Relaxed point defects in BeGaAlO4 (Imma)

Each is one defect in a periodic cell, named by the atoms that it adds and removes. Nearby atoms may have rearranged, and its site needn't be the most stable one. Unless it was free, the lattice is the bulk crystal's, which may come from another functional.

One interstitial H atom (Al8Be8Ga8HO32, net moment 1 μB), relaxed in r2SCAN with the lattice free:
57
Lattice="5.5218 -5.5734 -0.0041 -5.516 0 -7.8421 -11.0319 11.1468 -15.6843" pbc="T T T"
O -12.402 6.968 -23.469
O -11.033 5.641 -21.548
Ga -8.265 5.575 -19.599
Ga -13.789 8.368 -19.608
O -12.409 9.758 -19.551
O -9.65 4.183 -19.547
Be -11.034 6.968 -18.633
O -8.252 2.895 -17.644
Al -9.652 4.202 -17.639
Al -6.891 4.182 -17.64
O -8.27 5.517 -17.637
O -11.032 8.419 -17.639
Be -8.269 6.968 -16.644
Ga -5.516 2.788 -15.681
O -9.652 4.183 -15.73
O -6.894 4.179 -15.726
Ga -5.513 5.568 -15.669
O -9.655 6.968 -15.631
Be -8.271 4.183 -14.719
O -5.514 0.071 -13.724
O -5.514 2.718 -13.724
O -8.27 5.642 -13.729
Al -9.65 6.968 -13.737
Al -6.893 6.968 -13.718
O -8.27 8.295 -13.729
Be -5.516 4.183 -12.716
O -4.129 1.395 -11.858
Ga -2.749 -2.786 -11.757
O -6.887 1.395 -11.808
Ga -8.273 5.568 -11.766
O -6.901 6.968 -11.808
O -6.893 4.179 -11.708
Be -5.513 1.395 -10.819
O -2.754 -2.728 -9.795
Al -1.375 -1.392 -9.798
O -2.736 -0.105 -9.802
H -4.135 1.395 -9.796
O -5.534 2.895 -9.791
O -5.516 5.517 -9.797
Be -2.758 1.395 -8.774
O -1.378 -1.389 -7.884
Ga 0.003 -2.779 -7.827
Ga 0 0.002 -7.839
O -1.384 1.395 -7.785
O -4.142 1.395 -7.733
Be -2.755 -1.393 -6.877
Al 1.378 -4.179 -5.855
O -0.001 -2.852 -5.864
O -2.757 0.071 -5.868
Al -1.378 1.395 -5.875
O -2.757 2.718 -5.868
Be 0 -1.393 -4.874
O 1.385 -4.179 -3.961
O 1.381 -1.393 -3.863
Al 1.38 -1.412 -1.954
O -0.018 -0.105 -1.948
O 1.38 -1.393 -0.045
